Relaxed point defects in GeMg9In14S32 (R3m)

Each is one defect in a periodic cell, named by the atoms that it adds and removes. Nearby atoms may have rearranged, and its site needn't be the most stable one. Unless it was free, the lattice is the bulk crystal's, which may come from another functional.

One In vacancy (Ge3In41Mg27S96, net moment 0.9 μB), relaxed in r2SCAN:
167
Lattice="-11.429 -6.5986 0 11.429 19.7957 0 3.8097 -2.1995 -24.7816" pbc="T T T"
Mg 3.739 2.263 -24.091
Mg 7.676 8.876 -24.132
Mg -0.042 -4.155 -23.998
S -2.166 -3.017 -23.418
S 5.843 3.466 -23.36
S 5.541 10.021 -23.366
S 9.725 10.084 -23.369
S 3.834 -0.152 -23.343
S 1.627 3.533 -23.346
S 7.535 6.473 -23.35
S 13.555 16.684 -23.314
S 7.614 13.237 -23.194
S -0.009 0.093 -23.093
S 3.639 6.63 -23.061
S 11.017 13.687 -22.516
In -3.756 -4.431 -21.877
In 5.861 12.108 -21.769
In -1.944 -1.008 -21.731
In 1.959 -0.995 -21.728
In -0.068 2.36 -21.661
In 5.674 5.493 -21.735
In 3.867 8.85 -21.699
In 1.733 5.628 -21.526
S 9.96 14.302 -20.834
S -3.774 -2.253 -20.367
S 0.03 -2.01 -20.287
S 1.849 1.12 -20.261
S 3.812 4.518 -20.25
S 5.693 7.644 -20.265
S 3.876 11.067 -20.336
S 7.698 11.128 -20.284
S -5.49 -5.53 -20.246
S -1.821 1.087 -20.218
S -0.012 4.427 -20.232
S 2.153 7.743 -20.095
Mg 3.89 2.205 -19.383
Mg 11.571 15.515 -19.398
Mg 7.624 8.893 -19.349
In 0.043 0.034 -18.631
In 3.926 6.585 -18.578
In 7.494 12.943 -18.587
Mg -3.756 -2.252 -17.875
Mg 3.813 10.961 -17.86
Mg 0.076 4.38 -17.827
S -3.741 -4.626 -17.161
S -1.764 -1.047 -17.06
S 1.822 -1.048 -17.055
S 9.441 12.132 -17.055
S 0.04 2.057 -17.009
S 5.686 5.536 -17.014
S 2.082 5.559 -17.019
S 3.884 8.662 -16.999
S 11.467 15.383 -16.964
S 3.859 2.184 -16.934
S 7.657 8.794 -16.9
S 5.785 12.096 -16.94
In -5.67 -5.497 -15.499
In 0.022 -2.216 -15.52
In -1.868 1.076 -15.486
In 1.948 1.076 -15.489
In 3.851 4.387 -15.488
In 1.95 7.688 -15.495
In 5.765 7.69 -15.454
In 9.557 14.272 -15.544
In 7.676 10.97 -15.441
S 0.035 -0.028 -14.079
S 3.852 6.584 -14.064
S 7.657 13.197 -14.086
S -7.581 -6.484 -13.993
S -5.772 -3.376 -14.007
S -1.784 -3.384 -14.037
S -3.763 0.108 -13.974
S -1.962 3.214 -13.969
S 2.049 3.224 -13.999
S 0.026 6.711 -14.021
S 1.818 9.825 -14.01
S 5.861 9.824 -13.954
Mg 0.043 4.397 -13.157
Mg 3.829 10.986 -13.163
Mg -3.769 -2.217 -13.15
In -7.593 -4.41 -12.357
In 0.004 8.786 -12.377
In -3.777 2.181 -12.328
Mg 0.016 -0.009 -11.586
Mg 3.827 6.594 -11.575
Mg 7.631 13.186 -11.588
S -1.995 1.146 -10.753
S 2.027 1.163 -10.788
S 3.828 4.264 -10.784
S 5.841 7.749 -10.763
S 1.797 7.754 -10.793
S 7.634 10.863 -10.768
S 5.621 14.355 -10.776
S 9.64 14.357 -10.789
S 11.424 17.456 -10.796
S -3.802 -2.204 -10.699
S 0.008 4.394 -10.709
S 3.816 10.991 -10.715
In 1.918 9.903 -9.252
In -5.691 -3.293 -9.221
In -3.805 -0.029 -9.203
In -1.88 3.303 -9.219
In 1.897 3.307 -9.237
In 0.003 6.576 -9.238
In 5.701 9.9 -9.228
In 3.81 13.175 -9.24
In 9.508 16.499 -9.226
S -7.617 -4.4 -7.842
S -3.808 2.195 -7.829
S -0.002 8.796 -7.845
S 3.798 8.933 -7.752
S 2.007 12.029 -7.764
S -5.595 -1.179 -7.713
S -2.031 -1.188 -7.708
S 0.011 2.335 -7.736
S -1.782 5.431 -7.739
S 1.786 5.427 -7.743
S 5.586 12.025 -7.742
S 7.621 15.533 -7.721
Mg 3.805 6.6 -7.051
Mg 7.614 13.19 -7.06
Mg -0.01 -0.002 -7.043
Mg 0.002 4.398 -6.191
Mg 3.775 11.001 -6.214
Mg -3.822 -2.213 -6.142
Mg -7.635 -4.367 -5.384
Mg -3.827 2.189 -5.371
Mg -0.042 8.822 -5.385
S -1.826 3.361 -4.598
S 1.791 3.363 -4.564
S -0.005 6.514 -4.588
S 1.96 9.972 -4.6
S 5.589 9.96 -4.624
S 3.742 13.113 -4.618
S -5.639 -3.254 -4.518
S -3.835 -0.11 -4.524
S -0.053 -0.004 -4.513
S 3.787 6.605 -4.524
S 7.599 13.207 -4.525
S 9.395 16.532 -4.507
In 5.633 12.121 -3.253
In -0.036 2.217 -3.169
In -1.891 5.52 -3.21
In 1.875 5.504 -3.154
In 3.775 8.833 -3.205
In 1.866 12.096 -3.166
In -5.738 -1.103 -3.123
In -1.948 -1.12 -3.105
In 7.582 15.39 -3.077
S -0.046 4.42 -1.711
S 3.791 11.019 -1.749
S -3.849 -2.201 -1.616
S -3.825 4.45 -1.625
S -9.754 -5.602 -1.505
S -7.664 -1.928 -1.482
S -5.971 1.041 -1.506
S -1.734 0.993 -1.467
S 2.033 7.64 -1.498
S -0.026 11.223 -1.454
S 5.889 14.117 -1.461
S -2.212 7.541 -1.405
Mg -7.662 -4.37 -0.773
Mg -3.848 2.111 -0.712
Mg -0.099 8.797 -0.711
Ge -3.934 6.162 -0.162
Ge 3.738 6.701 -0.082
Ge -0.008 0.04 -0.044
